Relaxed structures from a DFT study of the ligand transfer O* + CCl4 → O-CCl3* + Cl*, which hands Cl to a top Al atom (originally bonded to 3 O) on bare amorphous Al2O3

They can include metastable forms and reference structures, such as a clean host or a free molecule. Learned potentials proposed many of the starting structures, and made any amorphous part.

A slab (Al36CCl4H6O57), relaxed in r2SCAN+rVV10 with the first 52 atoms held:
104
Lattice="10.3634 0 0 -0.0736 10.699 0 0 0 27.5" pbc="T T F"
H 0.559 4.656 6
H 9.607 0.713 6.199
H 5.632 10.403 6.731
O 0.467 5.129 6.829
O 9.748 10.666 6.761
H 9.216 6.821 7.071
O 5.081 10.394 7.52
H 5.85 3.325 7.611
H 1.074 0.032 7.696
O 8.667 6.339 7.703
O 9.895 2.857 7.856
O 7.309 9.059 7.923
O 7.394 1.112 8.008
O 5.21 2.731 8.013
O 2.407 3.369 8.13
Al 9.449 4.684 8.081
Al 1.776 5.05 8.104
O 2.843 6.349 8.106
Al 8.641 10.293 8.097
O 1.708 0.529 8.281
Al 1.059 2.227 8.485
Al 5.694 1.061 8.626
O 7.882 4.029 8.639
O 9.609 8.793 8.656
Al 8.473 2.212 8.85
Al 5.698 9.097 8.78
Al 8.071 7.672 8.858
O 3.776 9.044 9.201
Al 3.864 3.176 9.336
O 0.419 4.942 9.326
O 9.387 0.712 9.424
Al 3.141 7.388 9.432
O 4.031 1.361 9.509
O 6.329 7.542 9.528
Al 2.936 10.63 9.5
O 5.972 10.427 9.972
Al 6.879 4.149 10.114
O 0.801 2.328 10.245
O 5.134 4.168 10.174
Al 10.305 8.272 10.16
O 1.593 7.613 10.329
O 9.011 7.104 10.36
O 7.605 2.534 10.503
O 2.728 4.054 10.619
Al 0.226 0.58 10.739
O 4.096 6.629 10.674
Al 0.954 4.024 10.781
O 1.936 10.629 10.955
O 7.274 5.504 11.122
Al 5.875 6.843 11.183
O 9.971 9.604 11.252
Al 4.009 4.947 11.604
Al 5.89 10.109 11.68
Al 8.945 6.033 11.777
Al 8.098 1.831 11.996
O 10.145 4.616 12.001
Al 1.839 7.178 12.054
O 6.293 8.393 12.148
O 9.781 1.369 12.179
O 7.255 0.367 12.472
O 0.114 7.347 12.505
O 2.455 5.626 12.623
O 5.208 5.946 12.644
O 4.399 10.536 12.554
O 4.581 3.477 12.696
Al 2.526 10.356 12.686
O 2.553 8.517 12.936
Al 10.097 9.023 12.926
O 2.346 1.484 13.218
O 7.585 2.796 13.416
Al 0.595 1.374 13.526
O 8.525 5.838 13.5
O 0.774 10.313 13.55
Al 3.504 2.621 13.816
Al 6.911 8.339 13.825
O 8.548 9.055 13.779
Al 5.927 3.268 13.852
Al 9.883 4.642 13.89
Al 7.799 10.627 14.134
O 0.009 2.883 14.195
Al 4.853 0.037 14.335
Al 2.384 5.381 14.393
Al 5.12 6.058 14.364
O 5.002 1.803 14.517
O 6.284 9.862 14.592
O 2.966 3.858 14.848
O 0.704 5.578 14.826
Al 2.696 8.367 14.757
Al 8.737 2.63 14.873
O 6.078 4.653 14.926
O 3.527 6.702 14.891
O 6.439 7.083 14.861
O 3.44 9.908 14.98
Al 7.718 5.737 15.142
O 8.694 0.966 15.172
O 8.694 4.238 15.416
O 1.168 8.147 15.508
Al 0.039 6.927 15.776
O 8.755 6.811 16.094
Cl 2.773 4.844 17.614
Cl 0.34 6.313 18.155
Cl 2.949 7.611 18.442
C 2.1 6.09 18.647
Cl 2.102 5.597 20.337

A slab (Al36CCl4H6O57), relaxed in r2SCAN+rVV10 with the first 52 atoms held:
104
Lattice="10.3634 0 0 -0.0736 10.699 0 0 0 27.5" pbc="T T F"
H 0.559 4.656 6
H 9.607 0.713 6.199
H 5.632 10.403 6.731
O 0.467 5.129 6.829
O 9.748 10.666 6.761
H 9.216 6.821 7.071
O 5.081 10.394 7.52
H 5.85 3.325 7.611
H 1.074 0.032 7.696
O 8.667 6.339 7.703
O 9.895 2.857 7.856
O 7.309 9.059 7.923
O 7.394 1.112 8.008
O 5.21 2.731 8.013
O 2.407 3.369 8.13
Al 9.449 4.684 8.081
Al 1.776 5.05 8.104
O 2.843 6.349 8.106
Al 8.641 10.293 8.097
O 1.708 0.529 8.281
Al 1.059 2.227 8.485
Al 5.694 1.061 8.626
O 7.882 4.029 8.639
O 9.609 8.793 8.656
Al 8.473 2.212 8.85
Al 5.698 9.097 8.78
Al 8.071 7.672 8.858
O 3.776 9.044 9.201
Al 3.864 3.176 9.336
O 0.419 4.942 9.326
O 9.387 0.712 9.424
Al 3.141 7.388 9.432
O 4.031 1.361 9.509
O 6.329 7.542 9.528
Al 2.936 10.63 9.5
O 5.972 10.427 9.972
Al 6.879 4.149 10.114
O 0.801 2.328 10.245
O 5.134 4.168 10.174
Al 10.305 8.272 10.16
O 1.593 7.613 10.329
O 9.011 7.104 10.36
O 7.605 2.534 10.503
O 2.728 4.054 10.619
Al 0.226 0.58 10.739
O 4.096 6.629 10.674
Al 0.954 4.024 10.781
O 1.936 10.629 10.955
O 7.274 5.504 11.122
Al 5.875 6.843 11.183
O 9.971 9.604 11.252
Al 4.009 4.947 11.604
Al 5.868 10.115 11.678
Al 8.934 6.025 11.762
Al 8.115 1.838 12
O 10.126 4.627 11.975
Al 1.881 7.186 12.057
O 9.791 1.358 12.175
O 6.263 8.4 12.16
O 7.278 0.347 12.408
O 0.155 7.335 12.521
O 2.469 5.622 12.626
O 5.214 5.939 12.642
O 4.397 10.551 12.588
O 4.559 3.461 12.724
Al 2.503 10.369 12.688
Al 10.105 8.997 12.894
O 2.606 8.515 12.955
O 2.289 1.439 13.323
O 7.573 2.715 13.488
O 8.532 5.86 13.492
O 0.792 10.238 13.537
Al 0.476 1.288 13.657
O 8.558 8.995 13.742
Al 6.896 8.351 13.833
Al 3.461 2.607 13.852
Al 5.91 3.243 13.885
Al 9.893 4.652 13.855
Al 7.883 10.612 14.016
O 0.054 2.951 14.148
Al 4.876 0.039 14.366
Al 2.389 5.369 14.397
Al 5.121 6.046 14.364
O 4.979 1.801 14.561
O 6.366 9.929 14.596
O 9.091 0.906 14.81
O 0.702 5.606 14.791
Al 2.737 8.352 14.779
Al 8.836 2.625 14.904
O 2.96 3.861 14.883
O 6.091 4.655 14.923
O 3.534 6.68 14.908
O 6.431 7.091 14.866
Al 7.718 5.743 15.135
O 3.529 9.854 15.073
O 8.69 4.25 15.391
Al -0.006 7 15.596
O 1.212 8.15 15.563
O 8.77 6.823 16.088
Cl 1.422 0.583 16.678
Cl 9.593 2.364 17.456
Cl 9.226 10.145 17.633
C 0.073 0.78 17.792
Cl 0.674 0.868 19.448

A slab (Al36CCl4H6O57), relaxed in r2SCAN+rVV10 with the first 52 atoms held:
104
Lattice="10.3634 0 0 -0.0736 10.699 0 0 0 27.5" pbc="T T F"
H 0.559 4.656 6
H 9.607 0.713 6.199
H 5.632 10.403 6.731
O 0.467 5.129 6.829
O 9.748 10.666 6.761
H 9.216 6.821 7.071
O 5.081 10.394 7.52
H 5.85 3.325 7.611
H 1.074 0.032 7.696
O 8.667 6.339 7.703
O 9.895 2.857 7.856
O 7.309 9.059 7.923
O 7.394 1.112 8.008
O 5.21 2.731 8.013
O 2.407 3.369 8.13
Al 9.449 4.684 8.081
Al 1.776 5.05 8.104
O 2.843 6.349 8.106
Al 8.641 10.293 8.097
O 1.708 0.529 8.281
Al 1.059 2.227 8.485
Al 5.694 1.061 8.626
O 7.882 4.029 8.639
O 9.609 8.793 8.656
Al 8.473 2.212 8.85
Al 5.698 9.097 8.78
Al 8.071 7.672 8.858
O 3.776 9.044 9.201
Al 3.864 3.176 9.336
O 0.419 4.942 9.326
O 9.387 0.712 9.424
Al 3.141 7.388 9.432
O 4.031 1.361 9.509
O 6.329 7.542 9.528
Al 2.936 10.63 9.5
O 5.972 10.427 9.972
Al 6.879 4.149 10.114
O 0.801 2.328 10.245
O 5.134 4.168 10.174
Al 10.305 8.272 10.16
O 1.593 7.613 10.329
O 9.011 7.104 10.36
O 7.605 2.534 10.503
O 2.728 4.054 10.619
Al 0.226 0.58 10.739
O 4.096 6.629 10.674
Al 0.954 4.024 10.781
O 1.936 10.629 10.955
O 7.274 5.504 11.122
Al 5.875 6.843 11.183
O 9.971 9.604 11.252
Al 4.009 4.947 11.604
Al 5.891 10.108 11.681
Al 8.944 6.035 11.778
Al 8.098 1.83 11.996
O 10.141 4.612 11.999
Al 1.84 7.18 12.053
O 6.296 8.392 12.147
O 9.781 1.369 12.177
O 7.257 0.365 12.472
O 0.115 7.348 12.504
O 2.457 5.628 12.619
O 5.207 5.951 12.648
O 4.4 10.535 12.555
O 4.575 3.483 12.706
Al 2.527 10.358 12.68
O 2.558 8.52 12.932
Al 10.098 9.024 12.928
O 2.352 1.488 13.217
O 7.583 2.795 13.414
Al 0.602 1.376 13.518
O 8.524 5.838 13.5
O 0.777 10.317 13.545
Al 3.501 2.628 13.833
Al 6.912 8.336 13.826
O 8.55 9.056 13.781
Al 5.926 3.268 13.855
Al 9.876 4.632 13.883
Al 7.795 10.626 14.137
O 0.002 2.874 14.193
Al 4.851 0.037 14.336
Al 2.386 5.377 14.386
Al 5.122 6.055 14.37
O 5.002 1.803 14.519
O 6.281 9.858 14.59
O 0.702 5.571 14.804
Al 2.696 8.367 14.752
Al 8.73 2.625 14.875
O 2.953 3.86 14.863
O 6.085 4.653 14.928
O 3.523 6.698 14.9
O 6.442 7.083 14.868
O 3.446 9.902 14.99
Al 7.726 5.739 15.15
O 8.666 0.967 15.193
O 8.698 4.235 15.412
O 1.147 8.16 15.468
Al 0.039 6.922 15.748
O 8.772 6.798 16.106
Cl 1.155 5.993 17.887
Cl 3.145 8.116 18.164
Cl 0.352 8.671 18.69
C 1.641 7.493 18.822
Cl 1.868 6.995 20.496

A slab (Al36CCl4H6O57), relaxed in r2SCAN+rVV10 with the first 52 atoms held:
104
Lattice="10.3634 0 0 -0.0736 10.699 0 0 0 27.5" pbc="T T F"
H 0.559 4.656 6
H 9.607 0.713 6.199
H 5.632 10.403 6.731
O 0.467 5.129 6.829
O 9.748 10.666 6.761
H 9.216 6.821 7.071
O 5.081 10.394 7.52
H 5.85 3.325 7.611
H 1.074 0.032 7.696
O 8.667 6.339 7.703
O 9.895 2.857 7.856
O 7.309 9.059 7.923
O 7.394 1.112 8.008
O 5.21 2.731 8.013
O 2.407 3.369 8.13
Al 9.449 4.684 8.081
Al 1.776 5.05 8.104
O 2.843 6.349 8.106
Al 8.641 10.293 8.097
O 1.708 0.529 8.281
Al 1.059 2.227 8.485
Al 5.694 1.061 8.626
O 7.882 4.029 8.639
O 9.609 8.793 8.656
Al 8.473 2.212 8.85
Al 5.698 9.097 8.78
Al 8.071 7.672 8.858
O 3.776 9.044 9.201
Al 3.864 3.176 9.336
O 0.419 4.942 9.326
O 9.387 0.712 9.424
Al 3.141 7.388 9.432
O 4.031 1.361 9.509
O 6.329 7.542 9.528
Al 2.936 10.63 9.5
O 5.972 10.427 9.972
Al 6.879 4.149 10.114
O 0.801 2.328 10.245
O 5.134 4.168 10.174
Al 10.305 8.272 10.16
O 1.593 7.613 10.329
O 9.011 7.104 10.36
O 7.605 2.534 10.503
O 2.728 4.054 10.619
Al 0.226 0.58 10.739
O 4.096 6.629 10.674
Al 0.954 4.024 10.781
O 1.936 10.629 10.955
O 7.274 5.504 11.122
Al 5.875 6.843 11.183
O 9.971 9.604 11.252
Al 4.009 4.947 11.604
Al 5.893 10.112 11.675
Al 8.956 6.053 11.791
Al 8.103 1.834 11.997
O 10.141 4.617 12.007
Al 1.819 7.165 12.049
O 6.298 8.39 12.137
O 9.782 1.379 12.176
O 7.249 0.377 12.483
O 0.086 7.33 12.474
O 4.394 10.533 12.522
O 2.46 5.625 12.622
O 5.212 5.952 12.648
O 4.574 3.462 12.663
Al 2.52 10.355 12.695
O 2.516 8.514 12.919
Al 10.105 9.009 12.944
O 2.338 1.499 13.201
O 7.597 2.82 13.411
Al 0.597 1.383 13.518
O 8.535 5.845 13.544
O 0.759 10.326 13.552
Al 3.496 2.627 13.806
Al 5.914 3.23 13.801
Al 6.915 8.33 13.802
O 8.543 9.052 13.79
Al 9.911 4.652 13.886
Al 7.779 10.62 14.148
O -0.008 2.881 14.207
Al 4.839 0.036 14.298
Al 2.402 5.384 14.398
Al 5.108 6.063 14.363
O 5.003 1.793 14.484
O 6.252 9.835 14.561
Al 2.664 8.386 14.74
O 3.006 3.876 14.836
O 0.713 5.59 14.792
O 6.512 7.04 14.846
Al 8.728 2.639 14.891
O 6.053 4.618 14.871
O 3.537 6.732 14.877
O 3.384 9.948 14.898
Al 7.621 5.594 15.085
O 8.609 0.985 15.208
O 8.708 4.256 15.453
O 1.129 8.159 15.459
Al 0.457 6.75 16.12
O 8.98 6.798 16.358
Cl 7.576 8.82 17.227
C 8.297 7.194 17.436
Cl 6.919 5.974 17.645
Cl 1.578 5.87 17.696
Cl 9.211 7.213 18.947

A slab (Al36CCl4H6O57), relaxed in r2SCAN+rVV10 with the first 52 atoms held:
104
Lattice="10.3634 0 0 -0.0736 10.699 0 0 0 27.5" pbc="T T F"
H 0.559 4.656 6
H 9.607 0.713 6.199
H 5.632 10.403 6.731
O 0.467 5.129 6.829
O 9.748 10.666 6.761
H 9.216 6.821 7.071
O 5.081 10.394 7.52
H 5.85 3.325 7.611
H 1.074 0.032 7.696
O 8.667 6.339 7.703
O 9.895 2.857 7.856
O 7.309 9.059 7.923
O 7.394 1.112 8.008
O 5.21 2.731 8.013
O 2.407 3.369 8.13
Al 9.449 4.684 8.081
Al 1.776 5.05 8.104
O 2.843 6.349 8.106
Al 8.641 10.293 8.097
O 1.708 0.529 8.281
Al 1.059 2.227 8.485
Al 5.694 1.061 8.626
O 7.882 4.029 8.639
O 9.609 8.793 8.656
Al 8.473 2.212 8.85
Al 5.698 9.097 8.78
Al 8.071 7.672 8.858
O 3.776 9.044 9.201
Al 3.864 3.176 9.336
O 0.419 4.942 9.326
O 9.387 0.712 9.424
Al 3.141 7.388 9.432
O 4.031 1.361 9.509
O 6.329 7.542 9.528
Al 2.936 10.63 9.5
O 5.972 10.427 9.972
Al 6.879 4.149 10.114
O 0.801 2.328 10.245
O 5.134 4.168 10.174
Al 10.305 8.272 10.16
O 1.593 7.613 10.329
O 9.011 7.104 10.36
O 7.605 2.534 10.503
O 2.728 4.054 10.619
Al 0.226 0.58 10.739
O 4.096 6.629 10.674
Al 0.954 4.024 10.781
O 1.936 10.629 10.955
O 7.274 5.504 11.122
Al 5.875 6.843 11.183
O 9.971 9.604 11.252
Al 4.009 4.947 11.604
Al 5.896 10.116 11.676
Al 8.984 6.069 11.791
Al 8.099 1.833 11.992
O 10.142 4.604 12.027
Al 1.832 7.157 12.016
O 6.294 8.394 12.138
O 9.78 1.421 12.165
O 0.093 7.281 12.417
O 7.257 0.372 12.484
O 4.405 10.551 12.542
O 2.447 5.619 12.629
Al 2.528 10.406 12.649
O 4.58 3.477 12.678
O 5.195 5.968 12.651
O 2.54 8.547 12.824
Al 10.227 8.942 13.082
O 2.358 1.567 13.162
O 7.59 2.815 13.412
Al 0.618 1.441 13.471
O 0.805 10.409 13.492
O 8.553 5.876 13.562
Al 3.508 2.653 13.827
Al 5.916 3.233 13.811
Al 6.931 8.334 13.793
O 8.568 9.038 13.806
Al 9.902 4.652 13.905
Al 7.802 10.61 14.136
O -0.004 2.896 14.23
Al 4.836 0.023 14.322
Al 2.378 5.386 14.395
Al 5.071 6.097 14.359
O 4.995 1.794 14.505
Al 2.591 8.413 14.626
O 6.268 9.834 14.575
O 6.488 7.058 14.842
O 0.825 8.242 14.828
Al 8.722 2.623 14.884
O 3.019 3.904 14.867
O 6.019 4.641 14.864
O 0.706 5.562 14.886
O 3.468 6.774 14.857
O 3.369 9.922 14.917
Al 7.59 5.598 15.064
O 8.614 0.974 15.212
O 8.659 4.24 15.441
Al 0.305 6.977 15.875
O 8.897 6.716 16.339
Cl 1.628 7.172 17.532
Cl 6.771 6.001 17.621
C 8.484 6.626 17.626
Cl 8.511 8.216 18.418
Cl 9.407 5.444 18.593

A slab (Al36CCl4H6O57), relaxed in r2SCAN+rVV10 with the first 52 atoms held:
104
Lattice="10.3634 0 0 -0.0736 10.699 0 0 0 27.5" pbc="T T F"
H 0.559 4.656 6
H 9.607 0.713 6.199
H 5.632 10.403 6.731
O 0.467 5.129 6.829
O 9.748 10.666 6.761
H 9.216 6.821 7.071
O 5.081 10.394 7.52
H 5.85 3.325 7.611
H 1.074 0.032 7.696
O 8.667 6.339 7.703
O 9.895 2.857 7.856
O 7.309 9.059 7.923
O 7.394 1.112 8.008
O 5.21 2.731 8.013
O 2.407 3.369 8.13
Al 9.449 4.684 8.081
Al 1.776 5.05 8.104
O 2.843 6.349 8.106
Al 8.641 10.293 8.097
O 1.708 0.529 8.281
Al 1.059 2.227 8.485
Al 5.694 1.061 8.626
O 7.882 4.029 8.639
O 9.609 8.793 8.656
Al 8.473 2.212 8.85
Al 5.698 9.097 8.78
Al 8.071 7.672 8.858
O 3.776 9.044 9.201
Al 3.864 3.176 9.336
O 0.419 4.942 9.326
O 9.387 0.712 9.424
Al 3.141 7.388 9.432
O 4.031 1.361 9.509
O 6.329 7.542 9.528
Al 2.936 10.63 9.5
O 5.972 10.427 9.972
Al 6.879 4.149 10.114
O 0.801 2.328 10.245
O 5.134 4.168 10.174
Al 10.305 8.272 10.16
O 1.593 7.613 10.329
O 9.011 7.104 10.36
O 7.605 2.534 10.503
O 2.728 4.054 10.619
Al 0.226 0.58 10.739
O 4.096 6.629 10.674
Al 0.954 4.024 10.781
O 1.936 10.629 10.955
O 7.274 5.504 11.122
Al 5.875 6.843 11.183
O 9.971 9.604 11.252
Al 4.009 4.947 11.604
Al 5.896 10.116 11.676
Al 8.983 6.069 11.791
Al 8.099 1.832 11.991
O 10.141 4.603 12.027
Al 1.832 7.157 12.016
O 6.295 8.394 12.138
O 9.781 1.421 12.164
O 0.094 7.281 12.417
O 7.257 0.372 12.484
O 4.405 10.551 12.542
O 2.447 5.619 12.629
Al 2.528 10.406 12.648
O 4.58 3.477 12.678
O 5.195 5.968 12.651
O 2.541 8.547 12.824
Al 10.226 8.943 13.08
O 2.358 1.567 13.161
O 7.59 2.816 13.411
Al 0.619 1.441 13.471
O 0.805 10.409 13.492
O 8.553 5.877 13.562
Al 3.508 2.653 13.827
Al 5.916 3.233 13.811
Al 6.931 8.334 13.793
O 8.568 9.039 13.806
Al 9.901 4.653 13.905
Al 7.801 10.611 14.137
O -0.004 2.895 14.229
Al 4.836 0.024 14.322
Al 2.378 5.385 14.395
Al 5.072 6.097 14.359
O 4.996 1.794 14.505
Al 2.592 8.413 14.626
O 6.268 9.834 14.574
O 6.488 7.058 14.843
O 0.827 8.242 14.831
Al 8.722 2.623 14.882
O 3.019 3.903 14.867
O 6.02 4.641 14.863
O 0.706 5.562 14.887
O 3.468 6.774 14.857
O 3.37 9.922 14.917
Al 7.591 5.598 15.064
O 8.612 0.975 15.213
O 8.66 4.24 15.439
Al 0.306 6.976 15.877
O 8.897 6.714 16.341
Cl 1.628 7.167 17.536
Cl 6.773 5.995 17.623
C 8.488 6.614 17.628
Cl 8.523 8.196 18.435
Cl 9.41 5.42 18.582
